Relaxed structures: amorphous Ti67Al23B10

A learned potential made each cell by melting and quenching, and DFT then relaxed it at 0 K.

A cell of the glass, with its volume free (Al22B10Ti65), relaxed in r2SCAN:
97
Lattice="11.5175 0 0 0 11.5175 0 0 0 11.5175" pbc="T T T"
Al 3.035 6.939 0.005
Ti 10.374 2.826 0.181
B 3.135 4.612 0.199
Ti 9.626 8.393 0.176
Ti 10.276 11.195 0.171
Ti 0.649 8.049 0.4
Ti 7.206 10.19 0.54
Al 10.757 5.611 0.563
Ti 7.954 5.755 0.61
Ti 5.095 5.31 0.77
Ti 5.394 0.999 1.1
Al 1.025 1.353 1.145
Ti 5.439 8.05 1.072
B 7.689 7.956 1.41
Al 8.21 1.17 1.459
Ti 1.682 5.561 1.668
Ti 3.243 3.142 1.907
Ti 2.725 8.846 1.88
B 5.191 10.193 1.887
Ti 9.031 3.801 2.115
Ti 3.215 11.398 2.212
Ti 6.408 3.281 2.323
Ti 0.284 10.23 2.29
Al 9.121 10.214 2.455
Ti 0.257 3.584 2.569
Ti 9.495 7.086 2.666
Ti 6.578 6.223 2.781
Ti 3.903 6.677 3.026
Al 0.679 7.565 3.145
Ti 10.55 1.182 3.171
Ti 6.505 11.353 3.4
Ti 7.13 8.804 3.546
Al 4.566 1.687 3.791
Ti 1.761 1.484 3.965
B 10.093 3.418 4.038
Ti 4.439 9.36 3.979
Ti 4.969 4.371 4.059
Al 2.088 4.702 4.224
Ti 8.192 2.097 4.279
Ti 7.972 4.846 4.43
Al 1.788 9.973 4.403
Ti 10.835 5.482 4.524
Ti 10.63 9.029 4.683
Ti 8.683 11.073 5.065
Al 5.531 7.053 5.204
Al 8.602 7.251 5.316
Ti 2.379 7.398 5.303
B 3.743 5.519 5.493
Ti 0.017 0.091 5.623
B 9.478 3.679 5.553
Ti 3.371 0.182 5.739
Ti 0.188 3.103 5.696
Ti 3.447 3.041 5.928
Ti 6.146 1.902 6.054
Ti 6.249 9.764 6.119
B 7.938 3.443 6.229
B 1.649 1.508 6.337
Ti 6.053 4.742 6.595
Ti 11.3 6.975 6.655
Ti 9.486 1.897 6.91
Ti 1.865 5.161 7.016
Al 3.633 9.325 6.983
Ti 9.053 9.281 6.987
Ti 0.651 9.209 7.05
Ti 9.109 5.181 7.175
B 0.242 1.601 7.47
Ti 4.185 6.724 7.493
B 2 7.428 7.567
Al 7.511 0.111 7.702
Ti 7.051 7.242 7.652
Al 10.504 11.244 8.035
Ti 4.645 0.214 8.066
Al 1.86 11.353 8.142
Al 4.841 2.984 8.286
Ti 2.141 2.517 8.358
Ti 7.499 2.978 8.445
Ti 11.175 3.709 8.505
Ti 5.974 9.563 8.922
Al 9.673 7.451 8.981
Ti 0.749 6.603 9.411
Ti 3.275 5.081 9.528
Ti 6.367 5.115 9.542
Ti 2.604 8.755 9.494
Al 11.443 9.459 9.725
Ti 8.685 10 9.672
Ti 0.244 1.305 9.914
Al 9.026 1.312 9.861
Ti 9.137 4.897 9.942
Al 4.911 7.337 9.936
Ti 6.331 0.744 10.135
Ti 7.424 7.736 10.531
Ti 3.133 1.105 10.573
Ti 4.71 3.129 10.883
Ti 1.323 3.64 10.942
Ti 4.53 10.304 11.205
Al 7.406 3.144 11.268
Al 1.653 10.569 11.458

A cell of the glass, with its volume free (Al24B10Ti69), relaxed in r2SCAN:
103
Lattice="11.7535 0 0 0 11.7535 0 0 0 11.7535" pbc="T T T"
Ti 9.02 8.275 0.032
Ti 11.377 0.64 0.096
Ti 2.009 3.519 0.214
Ti 2.397 9.176 0.212
Al 4.746 10.817 0.2
Al 6.716 1.161 0.319
B 0.543 5.735 0.339
Ti 5.92 5.844 0.342
Ti 7.995 3.795 0.732
Ti 2.736 6.256 0.706
B 7.993 6.442 0.732
Ti 2.367 0.546 0.761
Ti 4.755 3.11 0.864
Al 9.98 5.761 1.232
Ti 9.252 1.355 1.283
B 7.103 7.675 1.507
Ti 4.741 8.101 1.573
Ti 7.109 10.11 1.624
Al 9.838 10.403 1.552
Ti 0.062 7.695 1.699
Al 0.315 2.461 1.967
B 6.092 4.249 2.04
Al 0.718 10.389 2.007
Ti 4.622 0.91 2.458
Ti 0.607 5.155 2.64
Ti 3.304 10.169 2.564
Ti 4.298 5.581 2.687
Ti 9.053 7.923 2.777
Ti 7.114 2.291 2.862
Al 2.72 3.257 2.86
Ti 7.562 5.565 2.869
Ti 9.762 3.594 2.958
Ti 2.207 7.428 3.229
Ti 10.891 0.515 3.285
B 10.073 5.837 3.416
Ti 2.053 0.626 3.557
Ti 6.554 8.093 3.737
Ti 5.438 10.485 3.935
Ti 5.076 3.525 3.974
Ti 8.113 11.575 4.044
Ti 10.532 9.795 4.057
Al 0.549 3.022 4.53
Al 11.455 7.095 4.524
Ti 1.411 9.746 4.688
Ti 4.043 8.113 4.813
Ti 2.962 5.217 4.989
Al 5.579 1.17 5.104
Al 5.854 5.821 5.071
Al 9.717 2.015 5.183
Ti 8.723 6.636 5.172
Al 8.224 9.269 5.444
Ti 7.476 3.56 5.521
Ti 0.704 0.439 5.663
Ti 10.35 4.609 5.707
Ti 2.962 2.419 5.752
Ti 3.388 11.287 5.769
Ti 9.946 11.362 6.218
Al 1.652 7.539 6.287
Ti 10.774 8.845 6.494
Ti 5.901 10.466 6.49
Al 7.554 0.808 6.761
Ti 6.453 7.666 6.826
Ti 1.134 4.934 6.947
Ti 5.184 4.178 7.107
B 8.717 7.787 7.091
Ti 0.165 2.521 7.169
Al 3.665 8.877 7.383
Al 1.289 10.234 7.473
Ti 8.062 5.287 7.625
B 6.999 2.979 7.651
Ti 10.715 6.631 7.684
Ti 5.058 1.538 7.798
Ti 9.227 2.583 7.781
Ti 3.46 6.16 7.811
Al 2.276 0.856 8.006
Ti 8.202 10.046 8.038
Al 2.858 3.373 8.341
Ti 10.929 0.216 8.675
B 8.618 0.491 8.775
B 7.391 1.72 8.756
Al 5.782 9.156 8.822
Al 10.75 4.341 8.974
Ti 1.331 8.056 9.13
Al 10.559 9.209 9.114
Al 5.96 6.137 9.2
Ti 8.254 7.634 9.223
Ti 3.703 10.69 9.382
Ti 6.396 11.696 9.684
Ti 0.734 2.32 9.885
Ti 6.354 3.287 9.89
Ti 1.414 5.332 9.908
Ti 1.261 11.146 10.146
Ti 3.857 7.623 10.275
Ti 9.021 2.075 10.42
Ti 4.012 4.592 10.405
Ti 3.985 1.517 10.458
Ti 8.52 5.257 10.454
Ti 10.871 6.697 10.521
Ti 8.876 10.899 10.74
Ti 6.46 8.637 11.232
B 1.121 7.269 11.335
Al 11.53 9.311 11.414
Ti 10.965 3.776 11.64

A cell of the glass, with its volume free (Al22B10Ti65), relaxed in r2SCAN:
97
Lattice="11.5177 0 0 0 11.5177 0 0 0 11.5177" pbc="T T T"
Al 3.797 5.584 0.125
Ti 3.197 8.165 0.311
Ti 0.653 9.637 0.28
Ti 5.497 10.188 0.714
Ti 1.386 0.742 0.786
Al 10.132 0.613 0.944
Ti 4.229 1.229 0.897
Ti 10.173 7.492 0.852
Ti 8.406 9.873 0.991
Ti 11.247 3.082 1.246
Ti 6.2 5.309 1.285
Al 6.553 2.733 1.403
B 2.023 2.703 1.778
Ti 1.564 5.138 1.808
Ti 9.051 4.859 1.857
Ti 7.588 7.37 1.963
Ti 2.886 10.194 2.144
Al 6.816 0.28 2.217
Ti 3.999 3.842 2.333
Al 1.4 7.824 2.304
Ti 4.346 6.863 2.534
B 4.767 11.334 2.636
Ti 8.7 2.213 2.77
Ti 0.096 10.216 2.803
Al 2.893 1.151 3.207
Al 9.534 8.641 3.333
Ti 5.964 9.37 3.27
Al 9.099 11.162 3.343
Ti 0.031 1.284 3.446
Ti 10.956 6.34 3.489
Ti 7.14 4.31 3.769
Ti 5.469 2.011 3.865
Al 10.561 3.726 3.945
Al 1.729 3.51 3.989
Ti 2.316 6.129 4.32
Al 8.259 6.612 4.471
Al 3.488 8.624 4.514
Ti 4.332 11.132 4.935
Al 7.122 0.162 4.954
Ti 5.728 7.154 5.093
Ti 0.87 8.419 5.081
Ti 4.754 4.56 5.167
Ti 1.523 11.188 5.31
Ti 10.497 10.387 5.406
Ti 9.413 1.529 5.492
Ti 7.926 9.231 5.592
Ti 3.379 1.974 5.761
B 6.959 5.232 5.912
Ti 0.209 5.409 5.974
Al 10.093 7.455 6.038
Ti 7.059 2.861 6.127
Ti 9.199 4.614 6.13
Ti 0.305 2.575 6.183
Al 2.407 4.311 6.666
Ti 3.524 6.672 6.81
Ti 5.478 9.489 6.836
B 5.728 5.736 7.015
B 0.466 9.734 6.952
Ti 5.642 0.804 7.066
Ti 2.633 9.277 7.14
Ti 7.662 7.138 7.309
B 5.432 7.386 7.539
Ti 11.242 0.395 7.608
Ti 8.188 11.453 7.736
Ti 3.368 0.023 7.768
Ti 9.841 9.31 7.812
Ti 4.741 3.623 7.905
Ti 9.551 2.649 7.968
Ti 0.979 7.386 7.979
B 7.453 9.327 7.957
Ti 7.498 4.581 8.26
Al 2.082 2.305 8.38
Ti 0.319 4.342 8.625
Ti 9.927 6.249 8.624
B 6.212 8.355 8.741
Al 6.975 2.098 8.969
Al 2.915 5.339 9.162
Ti 3.883 8.184 9.206
Ti 1.002 10.561 9.183
Ti 5.675 6.101 9.328
Ti 5.943 10.54 9.456
Al 4.457 1.469 9.744
Al 10.898 8.361 9.962
B 1.766 8.598 10.04
Ti 8.135 8.672 10.03
Ti 9.83 10.966 10.029
Ti 11.492 1.807 10.091
B 2.274 1.002 10.163
Ti 5.626 3.708 10.661
Ti 3.185 10.52 10.694
Al 8.04 5.934 10.878
Ti 1.147 6.572 10.912
Ti 2.342 3.215 11.041
Al 10.566 4.903 10.954
Ti 8.74 2.983 11.115
Ti 7.385 0.662 11.162
Ti 5.851 7.715 11.344

A cell of the glass, with its volume free (Al24B10Ti69), relaxed in r2SCAN:
103
Lattice="11.7619 0 0 0 11.7619 0 0 0 11.7619" pbc="T T T"
Ti 2.28 2.535 0.069
Ti 10.845 10.315 0.237
B 3.569 4.436 0.274
Ti 6.933 9.528 0.314
B 1.919 4.881 0.417
Ti 9.237 3.064 0.453
Ti 9.313 5.776 0.452
Ti 8.5 0.253 0.658
Al 5.625 0.139 0.915
Ti 3.444 6.655 0.854
Ti 2.956 0.022 0.991
Ti 4.696 2.656 1.246
B 4.906 4.966 1.182
Al 7.004 4.45 1.321
Ti 0.229 3.169 1.458
Ti 9.004 8.409 1.663
Ti 0.712 6.142 1.807
Ti 4.682 9.331 1.957
B 10.39 6.768 2.117
Ti 0.235 8.932 2.127
Ti 0.461 0.172 2.207
Al 7.206 1.988 2.513
Ti 2.927 4.483 2.483
Ti 5.651 6.665 2.632
Ti 9.978 1.665 2.655
Al 2.445 1.867 2.809
Al 9.92 10.683 2.841
Ti 7.149 10.751 2.751
Ti 10.312 4.522 3.026
Ti 8.425 6.125 3.155
Ti 2.452 7.801 3.337
Ti 2.777 10.67 3.276
Ti 4.876 0.947 3.529
Ti 5.404 3.904 3.55
Ti 7.294 8.392 3.981
Ti 10.946 7.29 4.123
Ti 0.386 2.917 4.255
Al 1.116 5.542 4.476
Ti 0.706 9.731 4.582
B 6.452 2.235 4.739
Ti 4.655 8.325 4.701
B 10.046 2.568 4.816
Ti 8.108 3.743 4.769
Ti 8.042 0.571 4.865
Al 11.01 0.418 4.953
Ti 3.718 5.703 5.023
Al 3.048 3.097 5.127
Ti 9.52 9.354 5.123
Al 5.801 10.704 5.161
Ti 1.972 0.609 5.319
Al 6.375 6.161 5.396
Al 8.858 6.735 6.033
Ti 3.18 10.279 6.002
Ti 4.971 1.208 6.246
Ti 2.22 7.676 6.196
Ti 5.506 3.826 6.293
Ti 10.587 4.551 6.273
B 7.128 2.19 6.351
Ti 7.166 9 6.611
Al 11.323 7.635 6.847
Ti 9.34 1.979 6.875
Ti 0.481 2.278 6.898
Ti 0.563 10.274 6.97
Ti 1.655 4.903 7.059
Al 9.748 11.01 7.055
Ti 8.029 4.342 7.437
Al 4.593 8.407 7.447
Ti 7.381 11.74 7.558
Ti 4.177 5.752 7.833
Ti 3.46 2.96 7.994
Al 2.314 0.465 8.059
Ti 9.005 8.609 8.121
Ti 4.849 11.123 8.139
Ti 6.211 2.344 8.549
Ti 6.966 6.623 8.506
Ti 11.212 0.423 8.816
B 0.263 4.754 8.819
Ti 10.091 6.125 8.92
Ti 2.545 9.611 8.897
Ti 10.244 3.446 9.005
Ti 1.239 7.011 9.123
Ti 11.444 9.286 9.329
Ti 6.319 8.989 9.439
Ti 0.99 2.51 9.539
Al 8.662 1.486 9.75
Ti 2.505 4.798 9.927
Al 3.992 7.304 9.981
Al 8.941 10.597 9.986
Al 7.918 4.612 10.184
Al 6.532 11.673 10.162
Ti 4.079 1.312 10.309
Ti 5.152 4.389 10.406
Ti 8.736 7.957 10.531
Al 1.365 11.548 10.626
Al 4.309 10.28 10.902
Ti 11.656 4.777 11.008
Al 6.678 2.28 11.297
Ti 10.967 1.287 11.412
B 1.493 6.407 11.376
Al 11.286 7.534 11.483
Ti 6.471 6.805 11.601
Ti 1.998 8.765 11.608
B 4.829 8.312 11.717

A cell of the glass, with its volume free (Al22B10Ti65), relaxed in r2SCAN:
97
Lattice="11.5046 0 0 0 11.5046 0 0 0 11.5046" pbc="T T T"
Ti 0.385 4.142 0.494
Al 10.037 8.701 0.538
Al 9.939 6.104 0.618
Ti 9.158 3.562 0.868
Ti 1.062 6.995 0.864
Ti 3.592 5.457 1.035
Ti 6.426 4.873 1.159
Ti 2.056 0.662 1.261
Ti 4.633 2.167 1.27
Ti 6.164 11.425 1.297
Ti 3.934 8.403 1.424
Ti 7.539 7.583 1.541
Al 8.668 1.01 1.727
Al 11.014 10.975 1.988
Al 1.562 9.36 2.526
Ti 11.068 2.334 2.561
Ti 8.503 9.997 2.64
Ti 6.99 2.804 2.804
Ti 2.013 3.465 2.808
Ti 3.905 10.993 2.839
Al 8.579 5.45 2.919
Ti 11.399 5.189 2.972
Ti 2.492 6.542 3.062
Ti 5.331 6.649 3.14
Ti 10.519 7.82 3.053
B 3.375 1.655 3.169
Al 5.945 9.29 3.167
Ti 4.574 3.96 3.427
B 5.074 1.589 3.576
Ti 1.438 0.518 3.943
Ti 6.863 0.173 4.121
Ti 9.661 0.648 4.162
Ti 3.445 8.708 4.428
Al 9.101 3.369 4.488
Ti 8.069 7.797 4.459
Ti 11.224 9.859 4.877
Ti 0.347 3.203 5.023
Ti 6.884 5.199 5.027
Al 0.849 7.318 5.029
Ti 3.115 2.459 5.299
Ti 10.156 5.673 5.339
Ti 4.412 0.021 5.374
Ti 2.384 5.06 5.401
Ti 5.973 2.569 5.603
B 4.605 4.355 5.669
Ti 8.671 10.249 5.847
Ti 4.546 6.658 6.027
Al 2.095 10.432 6.039
Ti 6.027 9.065 6.051
Ti 11.232 0.664 6.241
B 8.392 6.529 6.316
Al 8.489 1.714 6.51
B 3.848 9.164 6.604
Ti 10.401 8.164 6.736
B 8.061 8.113 6.757
B 5.777 4.62 6.906
B 1.559 3.465 6.959
Al 6.398 0.138 7.078
B 4.498 1.516 7.243
Ti 8.303 4.38 7.266
Ti 2.342 7.659 7.339
B 10.629 10.32 7.32
Al 10.712 3.159 7.429
Ti 2.165 1.257 7.468
Ti 0.568 5.515 7.591
Ti 3.715 3.669 7.771
Ti 6.677 6.551 7.901
Ti 4.014 10.871 8.173
Ti 9.398 6.629 8.332
Ti 6.423 2.643 8.408
Ti 1.148 9.712 8.447
Ti 8.729 11.417 8.41
Ti 7.445 9.32 8.568
Al 4.11 6.115 8.685
Ti 4.873 8.561 8.723
Ti 11.059 0.414 8.964
Ti 0.991 2.868 9.277
Al 10.116 9.34 9.335
Ti 9.062 2.296 9.505
Ti 4.252 1.6 9.832
Ti 10.499 4.695 9.764
Ti 6.344 0.062 9.907
Ti 0.133 7.308 9.858
Al 1.932 0.417 10.034
Ti 7.767 4.726 10.058
Al 1.974 5.294 10.054
Al 2.765 7.917 10.306
Al 4.924 4.167 10.409
Ti 8.172 7.421 10.434
Ti 5.51 6.89 10.954
Ti 3.894 10.453 11.062
Ti 8.756 10.957 11.071
Ti 0.836 9.782 11.208
Al 6.951 2.316 11.339
Al 6.437 9.331 11.31
Al 11.1 1.513 11.435
Ti 2.599 3.01 11.485

A cell of the glass, with its volume free (Al24B10Ti69), relaxed in r2SCAN:
103
Lattice="11.7666 0 0 0 11.7666 0 0 0 11.7666" pbc="T T T"
Ti 9.546 7.558 0.006
Ti 6.343 10.109 0.221
Al 8.443 3.289 0.338
Al 3.806 5.099 0.412
Al 11.061 10.982 0.64
Ti 1.264 1.658 0.672
Ti 11.7 6.179 1.106
Ti 2.234 7.338 1.232
Ti 8.732 0.621 1.37
Ti 10.975 3.294 1.409
Ti 4.555 2.837 1.503
Ti 7.126 7.656 1.513
Ti 6.332 5.172 1.586
Ti 3.833 10.004 1.696
B 11.145 1.007 1.836
Al 9.082 5.364 1.786
Al 8.823 9.688 1.759
Al 5.916 0.442 1.928
Ti 1.9 4.163 2.013
Ti 11.438 8.679 2.19
Ti 4.456 7.399 2.257
Ti 3.238 0.926 2.567
Ti 7.378 2.826 2.619
Ti 1.188 11.094 2.692
Ti 6.488 9.76 3.094
Al 9.84 1.909 3.347
B 2.419 6.154 3.277
Ti 0.786 2.069 3.475
Ti 9.38 7.426 3.538
Al 2.167 8.647 3.464
Ti 10.324 11.117 3.509
Ti 4.449 4.922 3.641
B 3.082 2.938 3.706
B 3.226 10.659 3.777
Ti 7.799 0.464 4.042
Ti 0.258 6.613 3.952
Ti 5.223 2.319 4.122
Ti 10.502 4.245 4.113
B 4.295 9.14 4.145
Ti 6.109 7.329 4.172
Ti 7.553 4.946 4.297
Ti 5.158 11.323 4.688
B 8.463 2.861 4.764
Al 1.883 4.496 4.848
Ti 11.656 9.24 4.896
Ti 8.615 9.48 5.079
B 9.709 5.93 5.231
Ti 3.392 7.003 5.162
Al 0.436 0.095 5.338
Ti 2.937 1.08 5.326
Ti 2.687 9.82 5.823
Ti 9.739 1.416 5.963
Al 7.897 6.905 6.136
Ti 5.495 5.74 6.155
Ti 6.9 2.214 6.268
Ti 4.156 3.59 6.251
Ti 5.362 8.968 6.446
Al 11.418 5.18 6.533
Ti 0.64 2.534 6.597
Ti 8.949 4.185 6.599
Al 1.173 7.334 6.616
Al 7.364 11.34 6.551
Ti 10.284 7.752 6.659
Ti 10.263 10.671 7.098
Ti 4.595 11.613 7.433
Ti 8.012 9.037 7.792
Ti 1.631 11.544 7.829
Ti 2.032 4.733 7.908
B 3.404 9.741 7.862
B 11.152 1.051 7.971
Ti 3.484 7.32 8.025
Al 3.072 2.111 8.06
Al 6.686 4.408 8.081
Al 6.199 6.978 8.506
Ti 8.854 0.925 8.557
Ti 10.875 3.397 8.622
Ti 9.008 6.19 8.748
Ti 1.315 9.109 8.738
Al 5.631 2.013 8.924
Ti 11.753 6.435 9.032
Ti 4.367 4.925 9.229
Al 10.268 8.687 9.23
Ti 5.082 9.306 9.308
B 3.178 10.558 9.315
Ti 6.691 11.13 9.257
Al 1.007 1.754 9.551
Al 8.395 3.345 9.561
Ti 11.327 11.206 9.644
Al 7.462 8.354 10.328
Ti 2.258 6.398 10.409
Ti 8.907 10.72 10.73
Ti 3.347 2.772 10.764
Ti 7.44 5.64 10.788
Ti 4.366 0.11 10.886
Ti 10.205 5.064 10.937
Ti 10.361 1.617 10.988
Al 0.909 4.02 10.984
Al 3.143 8.965 10.99
Ti 1.772 11.162 10.994
Ti 7.085 1.071 11.115
Ti 5.887 3.68 11.115
Ti 5.097 7.125 11.187
Ti 0.353 8.548 11.232
